Relaxed surfaces of KCo2O4 (Pmmn)

Miller indices refer to the conventional cell with roughly a = 5.7 Å, b = 12.5 Å, c = 4.9 Å. A slab's termination, or an adsorbate's site, needn't be the most stable one. Unless it was free, the lattice is the bulk crystal's, which may come from another functional.

A (010) slab with H added as an adsorbate (Co16HK8O32, net moment 3 μB), relaxed in r2SCAN+U with the first 18 atoms held:
57
Lattice="5.6615 0 0 0 9.7498 0 0 0 28.0142" pbc="T T F"
K 4.239 1.517 6.803
K 1.41 6.389 6.799
O 2.823 0.78 8.681
O 5.658 0.78 8.681
O 1.412 3.177 8.673
O 4.243 3.177 8.679
O 2.833 5.655 8.678
O 5.651 5.656 8.678
O 1.41 8.054 8.669
O 4.241 8.051 8.68
Co 0.001 2.385 9.646
Co 2.819 2.385 9.646
Co 1.411 4.816 9.635
Co 4.241 4.82 9.638
Co 2.829 7.26 9.644
Co 5.652 7.26 9.644
Co 1.409 9.695 9.626
Co 4.24 9.691 9.649
O 1.409 1.591 10.596
O 4.24 1.585 10.606
O 2.823 3.986 10.611
O 5.66 3.988 10.61
O 1.41 6.47 10.595
O 4.24 6.453 10.605
O 2.819 8.859 10.608
O 5.661 8.859 10.608
K 1.414 0.109 12.743
K 4.272 3.108 12.742
K 1.423 5.007 12.765
K 4.237 7.959 12.768
O 5.641 8.992 14.831
O 1.387 1.623 14.897
O 4.233 1.62 14.897
O 0.006 3.999 14.945
O 2.829 4.014 14.919
O 4.19 6.414 14.932
O 2.804 8.894 14.878
O 1.453 6.415 14.953
Co 2.821 2.388 15.832
Co 5.655 2.378 15.891
Co 1.439 4.793 15.927
Co 4.22 4.799 15.908
Co 2.819 7.263 15.857
Co 5.653 7.356 15.865
Co 1.398 9.731 15.874
Co 4.221 9.732 15.861
O 2.806 0.808 16.827
O 5.636 0.806 16.843
O 1.43 3.146 16.874
O 4.238 3.161 16.864
O 2.833 5.629 16.92
O 1.47 8.119 16.877
O 4.16 8.123 16.865
O 5.657 5.533 16.987
H 5.627 5.128 17.858
K 2.886 2.284 18.768
K 2.823 7.395 18.784

A (010) slab with H added as an adsorbate (Co16HK8O32, net moment 1 μB), relaxed in r2SCAN+U with the first 18 atoms held:
57
Lattice="5.6615 0 0 0 9.7498 0 0 0 28.0142" pbc="T T F"
K 4.239 1.517 6.803
K 1.41 6.389 6.799
O 2.823 0.78 8.681
O 5.658 0.78 8.681
O 1.412 3.177 8.673
O 4.243 3.177 8.679
O 2.833 5.655 8.678
O 5.651 5.656 8.678
O 1.41 8.054 8.669
O 4.241 8.051 8.68
Co 0.001 2.385 9.646
Co 2.819 2.385 9.646
Co 1.411 4.816 9.635
Co 4.241 4.82 9.638
Co 2.829 7.26 9.644
Co 5.652 7.26 9.644
Co 1.409 9.695 9.626
Co 4.24 9.691 9.649
O 1.409 1.589 10.598
O 4.24 1.585 10.605
O 2.823 3.986 10.61
O 5.659 3.987 10.609
O 1.409 6.47 10.594
O 4.24 6.453 10.605
O 2.819 8.859 10.608
O 5.661 8.859 10.608
K 4.262 3.099 12.74
K 1.4 0.077 12.751
K 1.4 5.009 12.758
K 4.259 7.943 12.777
O 1.382 1.6 14.893
O 4.235 1.59 14.889
O 2.814 4.006 14.897
O 5.654 3.99 14.928
O 1.406 6.437 14.937
O 4.22 6.429 14.925
O 2.806 8.871 14.879
O 5.647 8.878 14.892
Co 2.813 2.372 15.815
Co 2.812 7.256 15.828
Co 5.647 2.367 15.881
Co 1.429 4.799 15.896
Co 4.205 4.801 15.879
Co 5.645 7.295 15.877
Co 1.391 9.698 15.875
Co 4.23 9.698 15.86
O 2.811 0.792 16.818
O 5.637 0.791 16.837
O 1.424 3.152 16.848
O 4.219 3.158 16.836
O 1.42 8.076 16.843
O 4.204 8.077 16.834
O 2.82 5.64 16.89
O 5.648 5.605 16.891
H 5.654 5.484 17.841
K 2.845 2.307 18.749
K 2.821 7.456 18.75

A (010) slab with H added as an adsorbate (Co16HK8O32, net moment 1 μB), relaxed in r2SCAN+U with the first 18 atoms held:
57
Lattice="5.6615 0 0 0 9.7498 0 0 0 28.0142" pbc="T T F"
K 4.239 1.517 6.803
K 1.41 6.389 6.799
O 2.823 0.78 8.681
O 5.658 0.78 8.681
O 1.412 3.177 8.673
O 4.243 3.177 8.679
O 2.833 5.655 8.678
O 5.651 5.656 8.678
O 1.41 8.054 8.669
O 4.241 8.051 8.68
Co 0.001 2.385 9.646
Co 2.819 2.385 9.646
Co 1.411 4.816 9.635
Co 4.241 4.82 9.638
Co 2.829 7.26 9.644
Co 5.652 7.26 9.644
Co 1.409 9.695 9.626
Co 4.24 9.691 9.649
O 1.409 1.59 10.598
O 4.24 1.585 10.606
O 2.822 3.987 10.61
O 5.659 3.987 10.61
O 1.41 6.47 10.594
O 4.24 6.453 10.605
O 2.818 8.86 10.609
O 5.659 8.858 10.609
K 1.378 0.09 12.747
K 4.234 3.109 12.735
K 1.395 5.013 12.76
K 4.227 7.945 12.777
O 1.367 1.617 14.923
O 4.242 1.611 14.919
O 2.802 4.003 14.906
O 5.639 4.003 14.914
O 1.363 6.466 14.912
O 4.249 6.452 14.905
O 2.802 8.929 14.871
O 5.638 8.888 14.905
Co 2.803 2.406 15.827
Co 2.805 7.271 15.835
Co 5.637 2.439 15.862
Co 1.387 4.857 15.898
Co 4.224 4.855 15.887
Co 5.638 7.265 15.885
Co 1.414 9.686 15.873
Co 4.196 9.688 15.861
O 1.381 3.188 16.843
O 4.23 3.19 16.835
O 1.392 8.09 16.842
O 4.222 8.091 16.836
O 5.634 0.739 16.881
O 2.806 0.811 16.865
O 2.808 5.64 16.856
O 5.636 5.678 16.863
H 5.635 0.551 17.821
K 2.83 7.241 18.706
K 2.816 2.635 18.76

A (010) slab with H added as an adsorbate (Co16HK8O32, net moment 3 μB), relaxed in r2SCAN+U with the first 18 atoms held:
57
Lattice="5.6615 0 0 0 9.7498 0 0 0 28.0142" pbc="T T F"
K 4.239 1.517 6.803
K 1.41 6.389 6.799
O 2.823 0.78 8.681
O 5.658 0.78 8.681
O 1.412 3.177 8.673
O 4.243 3.177 8.679
O 2.833 5.655 8.678
O 5.651 5.656 8.678
O 1.41 8.054 8.669
O 4.241 8.051 8.68
Co 0.001 2.385 9.646
Co 2.819 2.385 9.646
Co 1.411 4.816 9.635
Co 4.241 4.82 9.638
Co 2.829 7.26 9.644
Co 5.652 7.26 9.644
Co 1.409 9.695 9.626
Co 4.24 9.691 9.649
O 1.409 1.589 10.599
O 4.24 1.584 10.605
O 2.824 3.985 10.608
O 5.657 3.985 10.609
O 1.41 6.471 10.594
O 4.24 6.454 10.605
O 0 8.86 10.612
O 2.817 8.86 10.611
K 1.412 4.982 12.743
K 4.241 7.969 12.747
K 1.4 0.125 12.767
K 4.221 3.072 12.772
O 5.648 4.092 14.833
O 4.119 1.513 14.926
O 2.793 3.999 14.884
O 1.368 6.488 14.902
O 4.213 6.461 14.9
O 2.763 8.87 14.914
O 5.605 8.854 14.942
O 1.381 1.538 14.961
Co 2.783 7.245 15.831
Co 2.769 2.369 15.862
Co 5.597 2.479 15.86
Co 1.39 4.842 15.879
Co 4.21 4.827 15.869
Co 5.615 7.237 15.892
Co 1.375 9.655 15.923
Co 4.158 9.657 15.901
O 2.807 5.665 16.828
O 5.627 5.662 16.844
O 2.769 0.733 16.914
O 1.453 3.249 16.887
O 4.135 3.203 16.885
O 1.376 8.017 16.871
O 4.181 8.013 16.863
O 5.594 0.624 17.007
H 5.574 0.103 17.816
K 2.772 2.447 18.788
K 2.773 7.142 18.774

A (010) slab with H added as an adsorbate (Co16HK8O32, net moment 3 μB), relaxed in r2SCAN+U with the first 18 atoms held:
57
Lattice="5.6615 0 0 0 9.7498 0 0 0 28.0142" pbc="T T F"
K 4.239 1.517 6.803
K 1.41 6.389 6.799
O 2.823 0.78 8.681
O 5.658 0.78 8.681
O 1.412 3.177 8.673
O 4.243 3.177 8.679
O 2.833 5.655 8.678
O 5.651 5.656 8.678
O 1.41 8.054 8.669
O 4.241 8.051 8.68
Co 0.001 2.385 9.646
Co 2.819 2.385 9.646
Co 1.411 4.816 9.635
Co 4.241 4.82 9.638
Co 2.829 7.26 9.644
Co 5.652 7.26 9.644
Co 1.409 9.695 9.626
Co 4.24 9.691 9.649
O 1.409 1.589 10.599
O 4.24 1.584 10.605
O 2.824 3.986 10.61
O 5.659 3.986 10.611
O 1.41 6.47 10.596
O 4.24 6.454 10.605
O 2.818 8.86 10.609
O 5.66 8.859 10.61
K 1.391 0.075 12.755
K 4.246 3.077 12.751
K 1.433 4.99 12.757
K 4.223 7.958 12.764
O 1.387 1.577 14.912
O 4.226 1.583 14.925
O 2.827 3.946 14.909
O 5.647 3.957 14.905
O 1.46 6.435 14.921
O 4.125 6.383 14.858
O 2.8 8.871 14.884
O 5.65 8.857 14.923
Co 2.827 7.215 15.835
Co 2.81 2.368 15.878
Co 5.647 2.368 15.878
Co 1.411 4.792 15.86
Co 4.224 4.784 15.881
Co 5.572 7.208 15.901
Co 1.403 9.703 15.882
Co 4.209 9.673 15.873
O 2.791 0.77 16.845
O 5.651 0.765 16.842
O 2.823 5.608 16.845
O 1.404 3.148 16.862
O 4.237 3.149 16.879
O 5.654 5.584 16.878
O 4.094 8.069 16.892
O 1.514 8.12 16.985
H 2.109 8.37 17.703
K 4.245 1.331 18.713
K 1.432 4.959 18.744

A (010) slab with H added as an adsorbate (Co16HK8O32, net moment 1 μB), relaxed in r2SCAN+U with the first 18 atoms held:
57
Lattice="5.6615 0 0 0 9.7498 0 0 0 28.0142" pbc="T T F"
K 4.239 1.517 6.803
K 1.41 6.389 6.799
O 2.823 0.78 8.681
O 5.658 0.78 8.681
O 1.412 3.177 8.673
O 4.243 3.177 8.679
O 2.833 5.655 8.678
O 5.651 5.656 8.678
O 1.41 8.054 8.669
O 4.241 8.051 8.68
Co 0.001 2.385 9.646
Co 2.819 2.385 9.646
Co 1.411 4.816 9.635
Co 4.241 4.82 9.638
Co 2.829 7.26 9.644
Co 5.652 7.26 9.644
Co 1.409 9.695 9.626
Co 4.24 9.691 9.649
O 1.409 1.589 10.598
O 4.24 1.585 10.606
O 2.823 3.987 10.61
O 5.658 3.987 10.611
O 1.41 6.47 10.594
O 4.24 6.454 10.605
O 2.818 8.86 10.61
O 5.66 8.859 10.609
K 1.387 0.089 12.741
K 4.234 3.105 12.739
K 1.407 5.014 12.755
K 4.245 7.961 12.765
O 1.372 1.638 14.895
O 4.205 1.633 14.912
O 2.805 4.014 14.905
O 5.625 4.019 14.906
O 1.396 6.505 14.921
O 4.204 6.466 14.912
O 2.779 8.887 14.89
O 5.618 8.916 14.884
Co 1.364 0.008 15.846
Co 4.204 9.717 15.85
Co 2.79 2.424 15.864
Co 5.625 2.424 15.864
Co 1.379 4.86 15.858
Co 4.218 4.85 15.89
Co 2.823 7.278 15.862
Co 5.592 7.278 15.875
O 2.768 0.815 16.824
O 5.632 0.812 16.82
O 2.806 5.691 16.849
O 4.182 8.09 16.837
O 1.379 3.207 16.852
O 4.211 3.195 16.868
O 5.632 5.659 16.863
O 1.371 8.129 16.857
H 1.433 8.243 17.806
K 4.203 1.378 18.688
K 1.388 4.955 18.723

A (010) slab with H added as an adsorbate (Co16HK8O32, net moment 3 μB), relaxed in r2SCAN+U with the first 18 atoms held:
57
Lattice="5.6615 0 0 0 9.7498 0 0 0 28.0142" pbc="T T F"
K 4.239 1.517 6.803
K 1.41 6.389 6.799
O 2.823 0.78 8.681
O 5.658 0.78 8.681
O 1.412 3.177 8.673
O 4.243 3.177 8.679
O 2.833 5.655 8.678
O 5.651 5.656 8.678
O 1.41 8.054 8.669
O 4.241 8.051 8.68
Co 0.001 2.385 9.646
Co 2.819 2.385 9.646
Co 1.411 4.816 9.635
Co 4.241 4.82 9.638
Co 2.829 7.26 9.644
Co 5.652 7.26 9.644
Co 1.409 9.695 9.626
Co 4.24 9.691 9.649
O 1.409 1.589 10.599
O 4.24 1.586 10.606
O 2.821 3.988 10.607
O 5.66 3.988 10.608
O 1.41 6.47 10.596
O 4.24 6.452 10.605
O 2.819 8.859 10.611
O 5.66 8.858 10.611
K 4.23 3.155 12.724
K 1.407 0.085 12.754
K 1.409 4.985 12.76
K 4.252 7.905 12.773
O 4.226 1.713 14.837
O 1.397 1.571 14.901
O 2.785 3.998 14.907
O 5.633 3.997 14.909
O 1.389 6.449 14.921
O 4.193 6.439 14.939
O 2.832 8.807 14.945
O 5.636 8.85 14.937
Co 2.804 2.397 15.841
Co 5.64 2.392 15.846
Co 4.246 9.709 15.819
Co 1.375 4.799 15.897
Co 4.213 4.805 15.888
Co 2.787 7.204 15.9
Co 5.645 7.214 15.906
Co 1.402 9.676 15.903
O 2.839 0.781 16.811
O 5.646 0.79 16.829
O 1.387 3.138 16.839
O 4.216 3.174 16.835
O 2.787 5.623 16.881
O 5.616 5.595 16.888
O 1.409 8.019 16.882
O 4.222 7.832 17.11
H 4.237 7.018 17.638
K 4.224 1.557 18.71
K 1.344 6.342 18.743

A (010) slab with H added as an adsorbate (Co16HK8O32, net moment 3 μB), relaxed in r2SCAN+U with the first 18 atoms held:
57
Lattice="5.6615 0 0 0 9.7498 0 0 0 28.0142" pbc="T T F"
K 4.239 1.517 6.803
K 1.41 6.389 6.799
O 2.823 0.78 8.681
O 5.658 0.78 8.681
O 1.412 3.177 8.673
O 4.243 3.177 8.679
O 2.833 5.655 8.678
O 5.651 5.656 8.678
O 1.41 8.054 8.669
O 4.241 8.051 8.68
Co 0.001 2.385 9.646
Co 2.819 2.385 9.646
Co 1.411 4.816 9.635
Co 4.241 4.82 9.638
Co 2.829 7.26 9.644
Co 5.652 7.26 9.644
Co 1.409 9.695 9.626
Co 4.24 9.691 9.649
O 1.409 1.589 10.6
O 4.24 1.584 10.605
O 2.824 3.985 10.609
O 5.659 3.986 10.609
O 1.41 6.47 10.595
O 4.24 6.454 10.605
O 2.817 8.86 10.61
O 5.661 8.859 10.611
K 1.432 4.957 12.734
K 1.397 0.101 12.774
K 4.259 3.085 12.75
K 4.231 7.973 12.763
O 1.544 6.448 14.838
O 1.428 1.592 14.944
O 4.265 1.6 14.921
O 0.021 3.988 14.886
O 2.843 3.979 14.891
O 4.198 6.455 14.882
O 0.008 8.916 14.945
O 2.846 8.909 14.924
Co 0.08 7.243 15.828
Co 2.846 7.252 15.832
Co 4.252 0 15.9
Co 0.026 2.405 15.875
Co 2.841 2.405 15.877
Co 1.44 4.818 15.855
Co 4.254 4.827 15.852
Co 1.443 9.715 15.941
O 1.433 3.2 16.845
O 4.268 3.208 16.831
O 0.001 5.625 16.847
O 2.851 5.645 16.823
O 0.016 0.82 16.878
O 2.851 0.817 16.885
O 1.558 8.07 16.936
O 4.147 8.175 17.026
H 3.439 8.423 17.64
K 4.296 1.67 18.74
K 1.395 6.251 18.712

A (010) slab with H added as an adsorbate (Co16HK8O32, net moment 1 μB), relaxed in r2SCAN+U with the first 18 atoms held:
57
Lattice="5.6615 0 0 0 9.7498 0 0 0 28.0142" pbc="T T F"
K 4.239 1.517 6.803
K 1.41 6.389 6.799
O 2.823 0.78 8.681
O 5.658 0.78 8.681
O 1.412 3.177 8.673
O 4.243 3.177 8.679
O 2.833 5.655 8.678
O 5.651 5.656 8.678
O 1.41 8.054 8.669
O 4.241 8.051 8.68
Co 0.001 2.385 9.646
Co 2.819 2.385 9.646
Co 1.411 4.816 9.635
Co 4.241 4.82 9.638
Co 2.829 7.26 9.644
Co 5.652 7.26 9.644
Co 1.409 9.695 9.626
Co 4.24 9.691 9.649
O 1.409 1.589 10.601
O 4.24 1.585 10.606
O 2.823 3.986 10.61
O 5.658 3.986 10.61
O 1.411 6.47 10.594
O 4.24 6.454 10.604
O 2.817 8.86 10.609
O 5.659 8.859 10.61
K 4.243 3.089 12.744
K 1.393 4.982 12.74
K 1.387 0.084 12.764
K 4.197 7.959 12.769
O 1.407 1.584 14.936
O 4.236 1.585 14.91
O 0.008 3.973 14.89
O 2.827 3.978 14.889
O 1.407 6.456 14.881
O 4.259 6.461 14.894
O 2.807 8.899 14.913
O 5.646 8.869 14.918
Co 0.018 7.239 15.833
Co 0.002 2.391 15.87
Co 2.816 2.392 15.869
Co 1.421 4.811 15.861
Co 4.245 4.823 15.853
Co 2.797 7.24 15.853
Co 1.405 9.691 15.914
Co 4.225 9.731 15.867
O 1.414 3.182 16.845
O 4.242 3.194 16.823
O 2.845 5.619 16.832
O 0.004 5.655 16.821
O 2.822 0.792 16.862
O 5.639 0.794 16.866
O 1.384 8.022 16.868
O 4.23 8.073 16.856
H 4.294 8.044 17.812
K 4.228 1.666 18.716
K 1.453 6.226 18.683

A (010) slab with H added as an adsorbate (Co16HK8O32, net moment 3 μB), relaxed in r2SCAN+U with the first 18 atoms held:
57
Lattice="5.6615 0 0 0 9.7498 0 0 0 28.0142" pbc="T T F"
K 4.239 1.517 6.803
K 1.41 6.389 6.799
O 2.823 0.78 8.681
O 5.658 0.78 8.681
O 1.412 3.177 8.673
O 4.243 3.177 8.679
O 2.833 5.655 8.678
O 5.651 5.656 8.678
O 1.41 8.054 8.669
O 4.241 8.051 8.68
Co 0.001 2.385 9.646
Co 2.819 2.385 9.646
Co 1.411 4.816 9.635
Co 4.241 4.82 9.638
Co 2.829 7.26 9.644
Co 5.652 7.26 9.644
Co 1.409 9.695 9.626
Co 4.24 9.691 9.649
O 1.409 1.589 10.6
O 4.24 1.584 10.605
O 2.823 3.986 10.609
O 5.657 3.985 10.609
O 1.41 6.469 10.595
O 4.24 6.454 10.606
O 0 8.86 10.61
O 2.818 8.86 10.61
K 4.224 3.084 12.749
K 1.381 4.958 12.734
K 1.41 0.101 12.774
K 4.248 7.972 12.766
O 1.266 6.445 14.844
O 1.376 1.596 14.943
O 4.201 1.593 14.913
O 2.793 3.989 14.886
O 5.636 3.977 14.893
O 4.278 6.459 14.896
O 2.796 8.908 14.943
O 5.624 8.912 14.911
Co 2.728 7.243 15.839
Co 5.631 7.246 15.83
Co 2.785 2.402 15.872
Co 5.632 2.402 15.874
Co 1.373 4.814 15.859
Co 4.221 4.825 15.856
Co 1.36 9.711 15.937
Co 4.217 9.746 15.891
O 1.386 3.199 16.848
O 4.212 3.198 16.824
O 5.623 5.633 16.83
O 2.792 0.814 16.873
O 5.611 0.815 16.879
O 2.812 5.626 16.851
O 1.244 8.068 16.932
O 4.322 8.165 17.003
H 4.982 8.408 17.667
K 4.165 1.673 18.737
K 1.403 6.241 18.712

A (010) slab with H added as an adsorbate (Co16HK8O32, net moment 3 μB), relaxed in r2SCAN+U with the first 18 atoms held:
57
Lattice="5.6615 0 0 0 9.7498 0 0 0 28.0142" pbc="T T F"
K 4.239 1.517 6.803
K 1.41 6.389 6.799
O 2.823 0.78 8.681
O 5.658 0.78 8.681
O 1.412 3.177 8.673
O 4.243 3.177 8.679
O 2.833 5.655 8.678
O 5.651 5.656 8.678
O 1.41 8.054 8.669
O 4.241 8.051 8.68
Co 0.001 2.385 9.646
Co 2.819 2.385 9.646
Co 1.411 4.816 9.635
Co 4.241 4.82 9.638
Co 2.829 7.26 9.644
Co 5.652 7.26 9.644
Co 1.409 9.695 9.626
Co 4.24 9.691 9.649
O 1.409 1.589 10.6
O 4.24 1.583 10.605
O 2.824 3.985 10.61
O 5.658 3.986 10.61
O 1.409 6.47 10.594
O 4.24 6.455 10.605
O 0 8.86 10.609
O 2.818 8.86 10.609
K 4.246 3.058 12.738
K 1.425 4.981 12.729
K 4.247 7.989 12.749
K 1.4 0.093 12.758
O 4.225 1.557 14.914
O 0.042 3.9 14.858
O 2.808 3.967 14.927
O 1.383 6.444 14.878
O 4.166 6.516 14.862
O 2.8 8.862 14.925
O 5.65 8.895 14.91
O 1.409 1.578 14.959
Co 4.215 4.813 15.849
Co 2.762 7.232 15.845
Co 5.649 7.243 15.838
Co 2.811 2.361 15.903
Co 5.659 2.365 15.883
Co 1.377 4.793 15.87
Co 1.389 9.676 15.923
Co 4.229 9.715 15.873
O 5.595 5.603 16.802
O 2.82 0.767 16.88
O 5.633 0.766 16.875
O 4.232 3.111 16.858
O 1.397 3.174 16.874
O 2.729 5.696 16.871
O 1.388 8.014 16.871
O 4.219 8.058 16.859
H 4.218 8.033 17.817
K 4.232 1.594 18.744
K 1.263 6.236 18.703

A (010) slab with H added as an adsorbate (Co16HK8O32, net moment 3 μB), relaxed in r2SCAN+U with the first 18 atoms held:
57
Lattice="5.6615 0 0 0 9.7498 0 0 0 28.0142" pbc="T T F"
K 4.239 1.517 6.803
K 1.41 6.389 6.799
O 2.823 0.78 8.681
O 5.658 0.78 8.681
O 1.412 3.177 8.673
O 4.243 3.177 8.679
O 2.833 5.655 8.678
O 5.651 5.656 8.678
O 1.41 8.054 8.669
O 4.241 8.051 8.68
Co 0.001 2.385 9.646
Co 2.819 2.385 9.646
Co 1.411 4.816 9.635
Co 4.241 4.82 9.638
Co 2.829 7.26 9.644
Co 5.652 7.26 9.644
Co 1.409 9.695 9.626
Co 4.24 9.691 9.649
O 1.409 1.59 10.599
O 4.24 1.584 10.605
O 2.823 3.985 10.609
O 5.657 3.985 10.609
O 1.41 6.47 10.595
O 4.24 6.455 10.606
O 0 8.86 10.611
O 2.818 8.86 10.61
K 1.394 4.956 12.731
K 4.242 7.988 12.742
K 1.432 0.124 12.774
K 4.22 3.064 12.772
O 1.488 1.546 14.939
O 4.132 1.547 14.9
O 2.812 4.017 14.883
O 5.633 4.049 14.865
O 1.391 6.494 14.874
O 4.227 6.514 14.908
O 2.817 8.862 14.942
O 5.642 8.87 14.936
Co 1.405 4.834 15.845
Co 0.002 2.419 15.882
Co 2.812 2.397 15.897
Co 4.215 4.843 15.864
Co 0.009 7.257 15.862
Co 2.783 7.258 15.865
Co 1.406 9.695 15.937
Co 4.22 9.734 15.895
O 2.801 5.684 16.82
O 5.652 5.679 16.827
O 5.64 0.747 16.906
O 2.815 0.759 16.903
O 1.49 3.262 16.917
O 4.145 3.266 16.9
O 1.394 7.985 16.865
O 4.237 8.059 16.882
H 4.273 7.968 17.836
K 4.211 1.595 18.715
K 1.423 5.023 18.726

A (010) slab with H added as an adsorbate (Co16HK8O32, net moment 1 μB), relaxed in r2SCAN+U with the first 18 atoms held:
57
Lattice="5.6615 0 0 0 9.7498 0 0 0 28.0142" pbc="T T F"
K 4.239 1.517 6.803
K 1.41 6.389 6.799
O 2.823 0.78 8.681
O 5.658 0.78 8.681
O 1.412 3.177 8.673
O 4.243 3.177 8.679
O 2.833 5.655 8.678
O 5.651 5.656 8.678
O 1.41 8.054 8.669
O 4.241 8.051 8.68
Co 0.001 2.385 9.646
Co 2.819 2.385 9.646
Co 1.411 4.816 9.635
Co 4.241 4.82 9.638
Co 2.829 7.26 9.644
Co 5.652 7.26 9.644
Co 1.409 9.695 9.626
Co 4.24 9.691 9.649
O 1.409 1.589 10.6
O 4.24 1.584 10.605
O 2.825 3.985 10.608
O 5.657 3.985 10.608
O 1.41 6.471 10.594
O 4.24 6.454 10.605
O 0 8.86 10.612
O 2.817 8.86 10.612
K 1.412 4.974 12.736
K 4.251 7.967 12.744
K 1.389 0.11 12.765
K 4.247 3.07 12.772
O 5.621 4.1 14.807
O 2.782 3.98 14.86
O 1.366 6.477 14.896
O 4.206 6.469 14.891
O 2.787 8.88 14.92
O 1.374 1.519 14.976
O 4.201 1.517 14.966
O 5.624 8.844 14.958
Co 2.789 2.36 15.847
Co 4.205 4.823 15.837
Co 2.786 7.235 15.828
Co 5.628 2.425 15.859
Co 1.369 4.82 15.854
Co 5.62 7.222 15.889
Co 1.391 9.642 15.943
Co 4.188 9.644 15.927
O 1.41 3.197 16.836
O 4.173 3.2 16.822
O 2.789 5.64 16.813
O 5.616 5.645 16.828
O 2.793 0.731 16.914
O 1.39 7.994 16.875
O 4.19 7.997 16.867
O 5.617 0.54 17.093
H 5.606 9.604 17.773
K 2.809 2.432 18.755
K 2.799 7.092 18.772

A (010) slab with H added as an adsorbate (Co16HK8O32, net moment 3 μB), relaxed in r2SCAN+U with the first 18 atoms held:
57
Lattice="5.6615 0 0 0 9.7498 0 0 0 28.0142" pbc="T T F"
K 4.239 1.517 6.803
K 1.41 6.389 6.799
O 2.823 0.78 8.681
O 5.658 0.78 8.681
O 1.412 3.177 8.673
O 4.243 3.177 8.679
O 2.833 5.655 8.678
O 5.651 5.656 8.678
O 1.41 8.054 8.669
O 4.241 8.051 8.68
Co 0.001 2.385 9.646
Co 2.819 2.385 9.646
Co 1.411 4.816 9.635
Co 4.241 4.82 9.638
Co 2.829 7.26 9.644
Co 5.652 7.26 9.644
Co 1.409 9.695 9.626
Co 4.24 9.691 9.649
O 1.409 1.59 10.598
O 4.24 1.585 10.606
O 2.823 3.986 10.611
O 5.659 3.987 10.611
O 1.41 6.47 10.596
O 4.24 6.452 10.603
O 2.819 8.859 10.61
O 5.659 8.858 10.609
K 1.365 0.087 12.741
K 4.246 3.095 12.749
K 1.416 4.997 12.768
K 4.233 7.899 12.773
O 2.756 8.876 14.818
O 1.398 1.598 14.916
O 4.262 1.623 14.941
O 0.029 3.984 14.924
O 2.864 3.979 14.924
O 1.431 6.431 14.939
O 4.299 6.424 14.928
O 0.043 8.809 14.899
Co 0.024 2.422 15.865
Co 2.845 2.386 15.86
Co 1.443 4.824 15.918
Co 4.276 4.825 15.907
Co 0.039 7.217 15.91
Co 2.857 7.24 15.864
Co 4.154 9.573 15.867
Co 1.419 9.675 15.873
O 0.034 0.77 16.916
O 2.748 0.831 16.924
O 1.428 3.162 16.86
O 4.292 3.174 16.858
O 0.037 5.636 16.884
O 2.86 5.618 16.881
O 4.293 7.993 16.929
O 1.442 8.068 16.854
H 0.334 0.832 17.824
K 2.896 2.693 18.781
K 2.763 7.195 18.753

A (010) slab with H added as an adsorbate (Co16HK8O32, net moment 3 μB), relaxed in r2SCAN+U with the first 18 atoms held:
57
Lattice="5.6615 0 0 0 9.7498 0 0 0 28.0142" pbc="T T F"
K 4.239 1.517 6.803
K 1.41 6.389 6.799
O 2.823 0.78 8.681
O 5.658 0.78 8.681
O 1.412 3.177 8.673
O 4.243 3.177 8.679
O 2.833 5.655 8.678
O 5.651 5.656 8.678
O 1.41 8.054 8.669
O 4.241 8.051 8.68
Co 0.001 2.385 9.646
Co 2.819 2.385 9.646
Co 1.411 4.816 9.635
Co 4.241 4.82 9.638
Co 2.829 7.26 9.644
Co 5.652 7.26 9.644
Co 1.409 9.695 9.626
Co 4.24 9.691 9.649
O 1.409 1.59 10.599
O 4.24 1.585 10.606
O 2.823 3.986 10.61
O 5.659 3.987 10.611
O 1.41 6.47 10.594
O 4.24 6.454 10.604
O 2.818 8.86 10.61
O 5.659 8.858 10.609
K 1.371 0.082 12.748
K 4.241 3.098 12.737
K 1.434 5.002 12.752
K 4.223 7.941 12.776
O 1.35 1.588 14.927
O 4.236 1.589 14.925
O 2.8 3.983 14.902
O 5.636 3.988 14.909
O 1.463 6.436 14.892
O 4.135 6.415 14.878
O 2.793 8.91 14.884
O 5.627 8.902 14.909
Co 2.797 2.387 15.828
Co 2.799 7.246 15.844
Co 5.631 2.417 15.864
Co 1.387 4.829 15.894
Co 4.215 4.825 15.884
Co 5.63 7.232 15.929
Co 1.411 9.676 15.895
Co 4.178 9.677 15.882
O 1.373 3.169 16.837
O 4.234 3.175 16.836
O 5.624 0.725 16.894
O 2.795 0.807 16.877
O 2.802 5.616 16.863
O 5.63 5.598 16.909
O 1.486 8.099 16.9
O 4.108 8.096 16.89
H 5.626 0.593 17.843
K 2.809 2.621 18.758
K 2.798 7.151 18.774

A (010) slab with H added as an adsorbate (Co16HK8O32, net moment 3 μB), relaxed in r2SCAN+U with the first 18 atoms held:
57
Lattice="5.6615 0 0 0 9.7498 0 0 0 28.0142" pbc="T T F"
K 4.239 1.517 6.803
K 1.41 6.389 6.799
O 2.823 0.78 8.681
O 5.658 0.78 8.681
O 1.412 3.177 8.673
O 4.243 3.177 8.679
O 2.833 5.655 8.678
O 5.651 5.656 8.678
O 1.41 8.054 8.669
O 4.241 8.051 8.68
Co 0.001 2.385 9.646
Co 2.819 2.385 9.646
Co 1.411 4.816 9.635
Co 4.241 4.82 9.638
Co 2.829 7.26 9.644
Co 5.652 7.26 9.644
Co 1.409 9.695 9.626
Co 4.24 9.691 9.649
O 1.409 1.59 10.598
O 4.24 1.584 10.605
O 2.824 3.985 10.61
O 5.658 3.986 10.609
O 1.41 6.47 10.596
O 4.24 6.454 10.605
O 2.817 8.86 10.611
O 5.66 8.859 10.61
K 4.237 7.971 12.744
K 1.358 0.114 12.753
K 4.258 3.064 12.766
K 1.405 4.972 12.75
O 1.285 1.53 14.912
O 4.325 1.521 14.892
O 5.642 3.998 14.913
O 2.806 4.057 14.874
O 1.381 6.475 14.914
O 4.229 6.462 14.903
O 5.64 8.844 14.938
O 2.8 8.876 14.903
Co 2.798 2.396 15.775
Co 2.804 7.245 15.832
Co 5.633 2.415 15.903
Co 1.377 4.836 15.904
Co 4.236 4.838 15.89
Co 5.637 7.242 15.897
Co 1.408 9.659 15.904
Co 4.201 9.664 15.886
O 2.809 5.668 16.846
O 4.2 8.025 16.85
O 2.808 0.731 16.91
O 5.632 0.713 16.91
O 1.3 3.223 16.892
O 4.3 3.224 16.88
O 5.634 5.673 16.861
O 1.413 8.029 16.862
H 5.623 0.589 17.859
K 2.808 2.569 18.71
K 2.815 7.201 18.777
